Relaxed structures from a DFT study of these cases:
- an O vacancy with added N near the interface of amorphous HfO2 on amorphous In3GaZn2O8
- an O vacancy near the interface of amorphous HfO2 on amorphous In3GaZn2O8

They can include metastable forms and reference structures, such as a clean host or a free molecule. Learned potentials proposed many of the starting structures, and made any amorphous part.

A periodic cell (Ga10Hf40In30NO159Zn20, charge +1), relaxed in HSE06:
260
Lattice="11 0 0 0 11 0 0 0 26.6804" pbc="T T T"
O 4.33 5.777 0.334
In 1.718 9.25 0.262
O 5.053 0.023 0.538
Ga 0.833 4.078 0.748
O 3.468 8.283 0.733
In 9.646 1.823 0.948
O 10.517 5.399 0.935
Zn 5.059 1.883 1.094
O 0.405 7.793 1.131
O 7.02 5.306 1.444
Zn 6.908 7.404 1.424
O 7.445 9.656 1.467
O 8.861 7.345 1.589
In 9.613 9.393 1.797
O 0.581 2.601 1.902
O 0.702 10.218 1.905
In 1.891 0.953 1.951
O 1.935 5.041 2.003
In 4.849 9.512 1.961
In 3.659 6.519 2.114
Zn 7.217 0.417 2.254
O 3.555 2.159 2.419
Zn 5.916 4.12 2.434
In 8.885 5.273 2.359
Ga 0.728 6.454 2.396
O 9.235 0.417 2.48
O 6.413 2.271 2.551
O 9.152 3.215 2.805
O 5.38 7.618 2.763
O 3.124 10.422 2.937
Zn 3.016 3.804 3.285
O 2.115 7.339 3.282
O 4.595 5.029 3.464
O 5.799 10.687 3.544
O 10.512 5.939 3.673
In 1.539 9.245 3.674
Zn 4.27 0.864 3.805
O 10.259 9.111 3.896
Zn 7.743 2.414 3.996
In 10.984 3.425 3.979
O 0.682 1.332 4.24
O 7.917 5.625 4.271
In 9.971 0.153 4.492
In 5.793 6.568 4.645
In 9.25 7.392 4.687
O 1.871 3.881 4.835
O 7.284 8.082 4.871
O 8.034 0.659 4.977
In 6.644 9.923 5.32
O 3.579 1.407 5.475
O 7.121 3.059 5.743
O 9.842 3.726 5.679
O 3.872 6.923 5.692
O 1.835 9.293 5.718
Ga 8.098 4.65 5.883
In 1.602 1.361 6.131
In 2.681 5.255 6.182
O 6.298 5.467 6.34
O 4.733 9.744 6.336
O 10.718 0.174 6.497
Ga 3.34 8.495 6.482
O 9.899 7.975 6.564
Ga 4.265 0.448 6.901
Zn 5.528 3.55 6.883
Zn 0.292 9.273 6.92
In 7.664 1.345 6.997
O 7.474 10.27 7.217
O 1.088 5.602 7.4
O 5.612 1.544 7.464
O 3.841 4.213 7.504
O 8.813 5.364 7.485
In 10.625 4.136 7.632
O 2.691 0.422 7.836
O 0.905 2.411 7.882
Ga 9.127 7.135 7.967
O 9.025 2.361 8.142
Zn 6.302 6.089 8.122
O 2.803 8.19 8.227
In 10.521 0.86 8.478
O 7.454 7.566 8.645
O 6.332 4.075 8.819
O 0.41 9.906 8.823
Zn 1.539 6.725 8.923
In 6.86 9.604 9.082
Zn 2.243 1.997 9.303
O 10.471 7.054 9.261
In 2.705 9.893 9.446
Zn 5.511 1.29 9.47
O 7.339 0.646 9.633
In 4.311 4.469 9.552
O 4.824 10.409 9.557
In 8.105 3.617 9.673
O 10.115 4.314 9.763
O 5.235 6.421 9.815
O 4.078 2.454 9.915
O 2.671 5.648 10.224
Ga 10.836 8.834 10.226
O 8.987 9.036 10.33
O 10.328 1.05 10.496
O 2.283 0.497 10.678
O 1.429 7.973 10.683
Ga 9.807 6.038 10.769
In 6.908 7.031 11.021
O 1.616 2.978 11.108
In 3.742 7.22 11.124
O 6.4 9.04 11.09
O 8.052 5.282 11.17
N 8.892 7.84 11.234
In 8.461 0.601 11.312
In 10.585 3.013 11.515
O 8.441 2.713 11.598
O 3.464 9.171 11.646
Ga 5.05 10.15 11.591
Zn 0.798 0.399 11.887
In 3.55 1.94 11.928
O 3.991 4.061 12.125
In 1.989 4.797 12.069
O 10.843 5.267 12.138
O 10.938 9.659 12.087
O 5.419 0.903 12.192
O 5.362 6.74 12.554
In 1.393 8.332 12.818
Zn 8.03 4.19 12.879
O 10.763 1.548 13.11
In 9.151 8.795 13.095
O 8.066 10.686 13.05
O 2.594 6.583 13.162
Ga 4.929 5.089 13.285
O 2.548 0.981 13.504
O 5.178 9.879 13.681
O 6.37 4.088 13.773
O 10.708 7.484 13.824
O 1.204 3.927 13.907
Zn 5.864 8.062 13.981
O 7.724 7.785 14.137
Hf 6.349 0.416 14.251
O 9.192 4.559 14.38
Hf 10.955 5.574 14.355
Zn 3.349 10.383 14.352
Zn 9.776 0.725 14.712
Hf 1.162 2.044 14.677
O 2.239 8.761 14.703
O 4.311 5.296 15.026
O 5.188 1.92 15.08
O 8.064 0.439 15.405
Hf 3.129 6.994 15.383
O 0.483 10.948 15.361
Zn 8.271 6.738 15.587
O 10.43 2.435 15.652
O 4.892 7.98 15.676
Hf 5.82 3.896 15.767
O 1.466 5.905 15.809
O 2.44 2.397 16.205
O 9.985 5.945 16.224
O 5.845 10.769 16.191
O 3.095 10.742 16.292
O 7.475 2.796 16.372
Hf 9.236 3.87 16.43
O 6.959 5.438 16.381
Hf 1.353 9.74 16.677
Hf 4.337 1.218 16.857
O 7.63 7.931 17.089
Hf 5.804 8.932 17.214
Hf 7.781 0.921 17.336
O 4.669 3.38 17.33
O 2.473 7.822 17.271
O 10.784 8.287 17.377
O 0.121 4.119 17.583
Hf 0.628 6.409 17.638
O 9.468 10.69 17.673
Hf 1.999 3.32 17.902
O 9.235 2.087 18.243
O 8.629 4.662 18.211
O 5.938 1.272 18.33
Hf 7.077 6.026 18.354
O 5.298 7.392 18.433
Hf 9.036 8.814 18.356
O 4.488 9.899 18.529
O 7.216 10.031 18.526
O 1.279 10.681 18.47
O 3.35 1.895 18.671
O 2.167 5.184 18.7
O 0.885 2.146 19.119
Hf 10.48 0.574 19.235
O 5.969 4.812 19.323
Hf 10.045 3.688 19.436
Hf 3.615 8.154 19.409
Hf 5.236 3 19.452
O 10.682 5.886 19.502
O 8.341 7.193 19.508
O 1.507 7.734 19.763
O 10.015 9.497 20.003
Hf 5.887 10.699 20.04
Hf 2.493 0.685 20.092
O 6.818 2.448 20.519
Hf 1.527 5.791 20.636
O 4.507 1.04 20.725
O 9.828 1.954 20.703
O 8.709 4.509 20.732
O 3.624 6.556 20.654
O 2.712 9.727 20.751
O 5.059 9.03 20.911
O 0.634 0.199 21.002
O 0.481 4.003 21.031
Hf 9.299 6.349 21.146
O 4.297 3.691 21.155
Hf 0.705 9.084 21.2
O 7.312 10.636 21.392
O 2.298 1.933 21.718
O 0.106 6.987 21.883
Hf 7.483 3.494 22.004
Hf 0.316 2.157 22.079
O 8.045 7.614 22.111
Hf 4.389 5.495 22.232
O 6.407 5.215 22.396
O 2.255 5.641 22.535
Hf 3.898 9.146 22.608
Hf 4.152 2.153 22.658
Hf 8.208 9.528 22.675
O 1.961 8.567 22.83
O 10.223 9.41 22.803
O 4.206 0.041 23.129
O 8.854 5.364 23.083
O 6.192 2.364 23.267
O 8.891 2.619 23.283
O 4.79 7.377 23.278
O 4.036 4.053 23.639
O 0.599 0.684 23.724
O 0.425 3.255 23.816
Hf 7.265 6.588 23.807
Hf 1.351 6.868 23.825
O 7.28 8.647 24.274
O 8.616 10.913 24.265
O 3.213 1.833 24.569
Hf 9.719 4.214 24.55
Hf 7.534 1.708 24.681
Hf 10.517 10.254 24.692
O 10.934 5.916 24.915
O 3.745 9.209 24.859
O 6.139 0.199 24.951
O 5.757 5.811 25.012
O 2.811 6.311 25.048
O 0.592 8.511 25.248
Hf 4.13 0.124 25.271
Hf 1.173 1.909 25.259
O 8.039 3.512 25.49
O 8.417 6.255 25.495
Hf 3.854 4.343 25.605
Hf 4.488 7.398 25.597
Hf 7.302 9.892 26.075
O 10.852 0.578 26.196
O 10.593 3.132 26.205
O 9.306 9.149 26.223
O 2.163 3.524 26.278
Zn 6.77 4.7 26.311
O 5.275 3.2 26.415
Hf 10.032 7.115 26.365
O 2.382 0.302 26.515
O 7.945 0.972 26.65
O 6.039 8.312 26.566

A periodic cell (Ga10Hf40In30NO159Zn20, net moment 1 μB), relaxed in HSE06:
260
Lattice="11 0 0 0 11 0 0 0 26.6804" pbc="T T T"
O 4.341 5.784 0.325
In 1.72 9.246 0.263
O 5.054 0.03 0.527
O 3.478 8.29 0.717
Ga 0.832 4.08 0.751
O 10.509 5.398 0.916
In 9.64 1.827 0.955
Zn 5.076 1.889 1.104
O 0.408 7.789 1.116
O 7.032 5.311 1.428
Zn 6.904 7.398 1.421
O 7.431 9.676 1.469
O 8.857 7.36 1.566
In 9.611 9.405 1.79
In 1.906 0.946 1.926
O 0.604 2.592 1.911
O 0.699 10.22 1.893
O 1.941 5.07 1.964
In 4.855 9.523 1.957
In 3.662 6.531 2.105
Zn 7.217 0.416 2.306
In 8.898 5.276 2.35
O 3.564 2.157 2.426
Zn 5.943 4.137 2.45
Ga 0.733 6.464 2.399
O 9.235 0.418 2.485
O 6.447 2.289 2.519
O 9.174 3.214 2.769
O 5.38 7.631 2.756
O 3.112 10.414 2.916
Zn 3.025 3.821 3.264
O 2.117 7.366 3.262
O 4.605 5.042 3.443
O 5.768 10.708 3.55
O 10.492 5.982 3.653
In 1.525 9.259 3.688
Zn 4.212 0.85 3.839
O 10.25 9.106 3.877
Zn 7.772 2.443 3.978
In 0.002 3.351 3.998
O 7.891 5.632 4.237
O 0.651 1.282 4.309
In 9.932 0.119 4.527
O 1.848 3.99 4.75
In 5.759 6.587 4.662
In 9.225 7.396 4.661
O 7.268 8.105 4.864
O 7.999 0.678 4.952
In 6.621 9.94 5.329
O 3.459 1.32 5.495
O 9.798 3.675 5.633
O 7.068 3.099 5.688
O 3.818 6.909 5.664
O 1.831 9.3 5.736
Ga 8.086 4.662 5.851
In 1.519 1.115 6.248
In 2.596 5.26 6.207
O 4.724 9.71 6.313
O 6.317 5.526 6.354
O 10.639 0.018 6.532
O 9.891 7.928 6.537
Ga 3.336 8.47 6.505
Ga 4.245 0.407 6.901
Zn 5.505 3.599 6.87
In 7.613 1.419 6.963
Zn 0.312 9.161 6.981
O 7.422 10.353 7.217
O 5.555 1.571 7.392
O 8.818 5.311 7.443
O 3.827 4.259 7.482
O 1.017 5.499 7.471
In 10.569 3.961 7.65
O 2.727 0.286 7.901
O 0.844 2.24 7.914
Ga 9.152 7.047 7.928
O 9.074 2.296 8.072
Zn 6.386 6.045 8.183
O 2.812 8.108 8.238
In 10.315 0.573 8.567
O 7.548 7.542 8.75
O 6.328 4.073 8.789
O 0.491 9.767 8.867
Zn 1.477 6.712 8.96
In 7.026 9.638 9.1
O 10.422 7.027 9.261
Zn 5.411 1.313 9.406
Zn 2.132 1.931 9.354
In 4.301 4.469 9.526
In 2.643 9.79 9.518
O 4.993 10.386 9.57
O 7.284 1.224 9.708
In 8.004 3.34 9.747
O 10.033 4.213 9.769
O 5.266 6.41 9.842
O 9.043 9.992 9.768
O 3.988 2.463 9.883
O 2.655 5.648 10.239
Ga 10.565 8.794 10.276
O 10.432 1.177 10.518
O 2.329 0.448 10.733
Ga 9.78 5.854 10.735
O 1.347 8.026 10.713
In 6.982 7.01 11.034
O 7.966 5.18 11.134
In 3.761 7.178 11.135
In 8.525 0.567 11.233
O 1.643 2.954 11.178
O 6.611 9.054 11.151
N 9.145 7.611 11.356
O 3.566 9.143 11.55
Ga 5.151 10.13 11.54
In 10.603 3.01 11.575
O 8.512 2.668 11.761
Zn 0.786 0.392 11.863
In 3.56 1.921 11.919
O 4.026 4.062 12.12
In 2.018 4.777 12.094
O 10.855 5.197 12.148
O 10.833 9.706 12.111
O 5.415 0.884 12.22
O 5.394 6.744 12.565
In 1.31 8.315 12.792
Zn 8.028 4.172 12.894
O 8.04 10.728 13.02
In 9.091 8.861 13.082
O 10.826 1.522 13.161
O 2.588 6.59 13.162
Ga 4.955 5.089 13.284
O 2.607 1.007 13.556
O 5.195 9.868 13.68
O 6.379 4.092 13.806
O 10.655 7.471 13.807
O 1.229 3.937 13.948
Zn 5.861 8.06 13.988
O 7.726 7.809 14.142
Hf 6.352 0.428 14.213
Zn 3.363 10.371 14.332
O 9.181 4.584 14.405
Hf 10.95 5.57 14.353
Zn 9.789 0.755 14.709
Hf 1.192 2.041 14.685
O 2.219 8.769 14.657
O 4.309 5.306 15.02
O 5.202 1.934 15.101
Hf 3.122 7.002 15.348
O 8.074 0.462 15.389
O 0.49 10.964 15.401
Zn 8.285 6.74 15.577
O 10.447 2.457 15.667
O 4.88 7.987 15.679
Hf 5.818 3.907 15.781
O 1.464 5.927 15.803
O 2.463 2.385 16.233
O 9.995 5.955 16.237
O 5.867 10.779 16.193
O 3.119 10.724 16.29
O 7.479 2.816 16.391
Hf 9.248 3.875 16.435
O 6.953 5.46 16.386
Hf 1.369 9.749 16.68
Hf 4.34 1.219 16.853
O 7.635 7.945 17.081
Hf 5.808 8.944 17.203
Hf 7.78 0.927 17.318
O 4.661 3.4 17.348
O 2.473 7.831 17.26
O 10.788 8.299 17.381
O 0.138 4.132 17.595
Hf 0.639 6.423 17.633
O 9.466 10.7 17.673
Hf 2.017 3.328 17.911
O 9.244 2.096 18.243
O 8.637 4.674 18.216
O 5.942 1.282 18.331
Hf 7.082 6.037 18.353
O 5.306 7.404 18.436
Hf 9.039 8.824 18.351
O 4.494 9.909 18.529
O 7.219 10.037 18.527
O 1.287 10.688 18.478
O 3.361 1.901 18.683
O 2.18 5.199 18.705
O 0.895 2.153 19.124
Hf 10.484 0.585 19.23
O 5.979 4.821 19.328
Hf 10.053 3.696 19.432
Hf 3.626 8.163 19.404
Hf 5.242 3.008 19.45
O 10.69 5.899 19.505
O 8.348 7.204 19.506
O 1.515 7.745 19.762
O 10.019 9.507 20.002
Hf 5.894 10.71 20.034
Hf 2.497 0.694 20.094
O 6.825 2.456 20.519
Hf 1.534 5.802 20.633
O 4.515 1.049 20.73
O 9.832 1.962 20.703
O 8.717 4.517 20.731
O 3.632 6.571 20.657
O 2.719 9.737 20.752
O 5.067 9.04 20.909
O 0.637 0.208 21.003
O 0.488 4.013 21.032
Hf 9.307 6.357 21.14
O 4.3 3.701 21.154
Hf 0.71 9.095 21.196
O 7.316 10.645 21.391
O 2.302 1.942 21.721
O 0.112 6.997 21.883
Hf 7.49 3.504 22.001
Hf 0.319 2.167 22.077
O 8.052 7.62 22.106
Hf 4.394 5.504 22.232
O 6.412 5.223 22.392
O 2.26 5.65 22.533
Hf 3.904 9.155 22.604
Hf 4.157 2.162 22.656
Hf 8.214 9.534 22.669
O 1.967 8.577 22.827
O 10.23 9.415 22.8
O 4.209 0.05 23.124
O 8.86 5.369 23.078
O 6.197 2.373 23.262
O 8.898 2.628 23.279
O 4.797 7.385 23.274
O 4.038 4.061 23.638
O 0.6 0.692 23.721
O 0.427 3.264 23.817
Hf 7.271 6.595 23.803
Hf 1.354 6.878 23.822
O 7.286 8.656 24.268
O 8.623 10.923 24.25
O 3.213 1.839 24.564
Hf 9.72 4.226 24.553
Hf 7.542 1.713 24.673
Hf 10.519 10.262 24.69
O 3.755 9.217 24.85
O 6.143 0.205 24.94
O 10.939 5.924 24.908
O 5.764 5.817 25.003
O 2.815 6.32 25.044
O 0.594 8.52 25.241
Hf 4.135 0.133 25.266
Hf 1.173 1.915 25.257
O 8.04 3.518 25.483
O 8.424 6.256 25.482
Hf 3.852 4.348 25.605
Hf 4.497 7.405 25.59
Hf 7.301 9.907 26.078
O 10.855 0.585 26.193
O 10.596 3.132 26.208
O 9.305 9.162 26.217
O 2.164 3.524 26.277
Zn 6.761 4.695 26.306
O 5.27 3.197 26.402
Hf 10.032 7.122 26.362
O 2.384 0.302 26.504
O 7.958 0.975 26.628
O 6.049 8.315 26.558

A periodic cell (Ga10Hf40In30NO159Zn20, charge -1), relaxed in HSE06:
260
Lattice="11 0 0 0 11 0 0 0 26.6804" pbc="T T T"
O 4.336 5.786 0.328
In 1.707 9.248 0.252
O 5.048 0.025 0.517
Ga 0.826 4.084 0.731
O 3.462 8.294 0.715
In 9.628 1.834 0.939
O 10.495 5.397 0.9
Zn 5.068 1.88 1.108
O 0.397 7.789 1.112
O 7.021 5.313 1.423
Zn 6.892 7.395 1.416
O 7.407 9.686 1.477
O 8.845 7.364 1.586
In 9.596 9.407 1.776
In 1.888 0.942 1.939
O 0.606 2.601 1.901
O 1.932 5.079 1.937
O 0.684 10.217 1.877
In 4.84 9.529 1.952
In 3.642 6.542 2.095
Zn 7.204 0.42 2.334
In 8.889 5.263 2.334
O 3.562 2.132 2.442
Zn 5.926 4.144 2.445
Ga 0.715 6.46 2.39
O 9.228 0.419 2.459
O 6.447 2.301 2.5
O 9.169 3.205 2.737
O 5.358 7.635 2.749
O 3.093 10.404 2.917
Zn 3.016 3.82 3.209
O 2.095 7.359 3.264
O 4.583 5.05 3.435
O 10.476 5.967 3.637
O 5.727 10.716 3.551
In 1.497 9.254 3.672
Zn 4.155 0.831 3.897
O 10.228 9.106 3.865
Zn 7.765 2.468 3.965
In 0.001 3.323 3.986
O 7.869 5.627 4.216
O 0.664 1.25 4.279
In 9.902 0.135 4.494
In 9.178 7.392 4.607
O 1.854 3.97 4.7
In 5.723 6.603 4.659
O 7.231 8.118 4.831
O 7.967 0.697 4.903
In 6.575 9.95 5.315
O 3.443 1.231 5.582
O 9.754 3.626 5.588
O 7.021 3.107 5.668
O 3.777 6.925 5.67
O 1.801 9.333 5.72
Ga 8.053 4.653 5.829
In 2.604 5.225 6.152
In 1.495 1 6.255
O 6.29 5.529 6.328
O 4.709 9.668 6.379
O 10.572 0.012 6.485
O 9.872 7.827 6.487
Ga 3.278 8.474 6.535
In 7.592 1.447 6.933
Zn 5.468 3.602 6.911
Zn 0.217 9.135 6.882
Ga 4.233 0.347 7.045
O 7.423 10.379 7.156
O 5.532 1.591 7.37
O 8.791 5.227 7.44
O 0.974 5.402 7.355
O 3.811 4.334 7.526
In 10.534 3.89 7.632
O 0.804 2.175 7.899
Ga 9.175 6.947 7.905
O 2.657 0.212 7.96
O 9.067 2.286 8.056
Zn 6.33 6.043 8.159
O 2.672 8.102 8.242
In 10.243 0.55 8.563
O 7.552 7.525 8.636
O 0.318 9.695 8.744
O 6.288 4.094 8.798
Zn 1.447 6.615 8.787
In 6.964 9.605 8.999
O 10.501 6.956 9.206
Zn 2.092 1.909 9.343
Zn 5.433 1.43 9.407
O 5.052 10.499 9.42
In 4.261 4.513 9.597
In 2.358 9.751 9.587
O 7.282 1.381 9.705
O 8.93 10.072 9.684
O 3.936 2.479 9.847
In 7.995 3.415 9.773
O 10.027 4.229 9.787
O 5.264 6.43 9.833
Ga 10.281 8.696 10.11
O 2.573 5.859 10.247
O 10.409 1.044 10.579
O 2.205 0.467 10.777
Ga 9.766 5.855 10.88
In 7.057 7.054 10.936
O 0.962 8.634 10.993
O 6.509 9.053 11.036
O 1.661 3.047 11.078
In 8.416 0.585 11.22
O 7.939 5.168 11.161
In 3.861 7.22 11.218
N 9.135 7.63 11.274
O 3.558 9.187 11.362
Ga 5.107 10.202 11.373
In 10.635 2.941 11.521
O 8.543 2.667 11.794
Zn 0.688 0.218 11.95
In 3.478 1.952 11.887
O 4.05 4.192 11.961
In 2 4.871 12.048
O 5.352 0.902 12.148
O 10.823 5.056 12.243
O 5.494 6.761 12.566
Zn 8.029 4.152 12.928
O 7.901 10.654 12.931
In 1.111 8.287 13.016
O 2.652 6.731 13.125
In 9.048 8.634 13.077
O 10.697 9.928 13.123
O 10.893 1.611 13.2
Ga 4.977 5.103 13.239
O 2.64 1.056 13.579
O 6.318 4 13.747
O 5.141 9.891 13.67
O 1.541 3.974 13.878
O 10.641 7.192 13.954
Zn 5.829 8.098 13.98
Hf 6.381 0.395 14.159
Zn 3.358 10.406 14.342
Zn 9.91 0.305 14.398
O 7.667 7.981 14.361
O 8.939 4.825 14.491
Hf 10.969 5.261 14.484
Hf 1.23 2.113 14.7
O 2.165 8.805 14.785
O 4.345 5.335 14.983
O 5.212 1.903 15.104
O 8.215 0.514 15.275
Hf 3.12 7.001 15.376
O 10.69 3.226 15.456
Zn 8.333 6.639 15.495
O 0.53 0.237 15.612
Hf 5.824 3.883 15.741
O 4.862 7.996 15.689
O 1.519 5.861 15.886
O 6.003 10.775 16.183
O 2.506 2.402 16.28
O 3.174 10.724 16.313
O 7.474 2.777 16.358
O 7.002 5.377 16.438
O 10.01 5.922 16.388
Hf 9.152 3.948 16.538
Hf 1.387 9.795 16.687
Hf 4.383 1.229 16.861
O 7.641 7.876 17.122
Hf 7.826 0.878 17.208
Hf 5.85 8.929 17.191
O 4.725 3.402 17.349
O 2.532 7.827 17.328
O 10.834 8.315 17.376
Hf 0.647 6.415 17.672
O 9.49 10.667 17.658
O 0.152 4.141 17.755
Hf 2.023 3.335 17.947
O 9.336 2.101 18.114
O 5.991 1.274 18.318
O 8.595 4.646 18.347
Hf 9.056 8.787 18.338
Hf 7.06 6.051 18.378
O 5.312 7.395 18.432
O 4.532 9.898 18.521
O 7.255 10.01 18.516
O 1.338 10.65 18.516
O 3.405 1.922 18.704
O 2.221 5.2 18.758
O 0.947 2.095 19.146
Hf 10.513 0.559 19.204
Hf 5.273 3.006 19.441
O 5.957 4.847 19.387
Hf 3.607 8.155 19.35
Hf 10.058 3.673 19.471
O 8.35 7.195 19.534
O 10.69 5.909 19.562
O 1.499 7.732 19.774
O 10.038 9.494 19.99
Hf 5.933 10.709 20.012
Hf 2.526 0.686 20.088
O 6.859 2.47 20.513
Hf 1.536 5.795 20.65
O 4.549 1.044 20.732
O 9.842 1.917 20.668
O 3.632 6.611 20.679
O 2.743 9.715 20.741
O 8.776 4.497 20.827
O 5.114 9.06 20.918
O 0.658 0.19 21.006
O 0.519 3.975 21.037
O 4.316 3.689 21.16
Hf 9.309 6.362 21.165
Hf 0.722 9.089 21.193
O 7.359 10.672 21.372
O 2.317 1.921 21.726
O 0.111 6.993 21.923
Hf 7.469 3.514 22.012
Hf 0.333 2.133 22.06
O 8.041 7.631 22.119
Hf 4.399 5.499 22.215
O 6.412 5.239 22.397
O 2.268 5.645 22.546
Hf 4.164 2.153 22.65
Hf 3.925 9.143 22.573
Hf 8.211 9.546 22.662
O 1.977 8.573 22.825
O 10.224 9.419 22.797
O 4.212 0.037 23.12
O 8.846 5.401 23.13
O 6.194 2.371 23.271
O 8.892 2.63 23.271
O 4.814 7.38 23.285
O 4.044 4.059 23.635
O 0.608 0.678 23.72
O 0.429 3.241 23.803
Hf 7.251 6.619 23.815
Hf 1.349 6.884 23.819
O 8.622 10.934 24.244
O 7.271 8.682 24.269
Hf 9.733 4.208 24.532
O 3.213 1.831 24.557
Hf 7.542 1.713 24.672
Hf 10.51 10.262 24.684
O 6.138 0.212 24.937
O 10.927 5.922 24.907
O 3.746 9.211 24.85
O 5.75 5.805 25.009
O 2.807 6.32 25.051
O 0.581 8.518 25.236
Hf 4.128 0.123 25.256
Hf 1.18 1.906 25.253
O 8.052 3.521 25.483
O 8.383 6.31 25.516
Hf 3.858 4.353 25.599
Hf 4.485 7.404 25.586
Hf 7.285 9.913 26.081
O 10.849 0.586 26.187
O 10.601 3.13 26.197
O 9.293 9.171 26.221
O 2.165 3.524 26.266
Zn 6.766 4.695 26.3
O 5.265 3.198 26.41
Hf 10.018 7.12 26.356
O 2.378 0.303 26.502
O 7.952 0.976 26.619
O 6.037 8.315 26.559
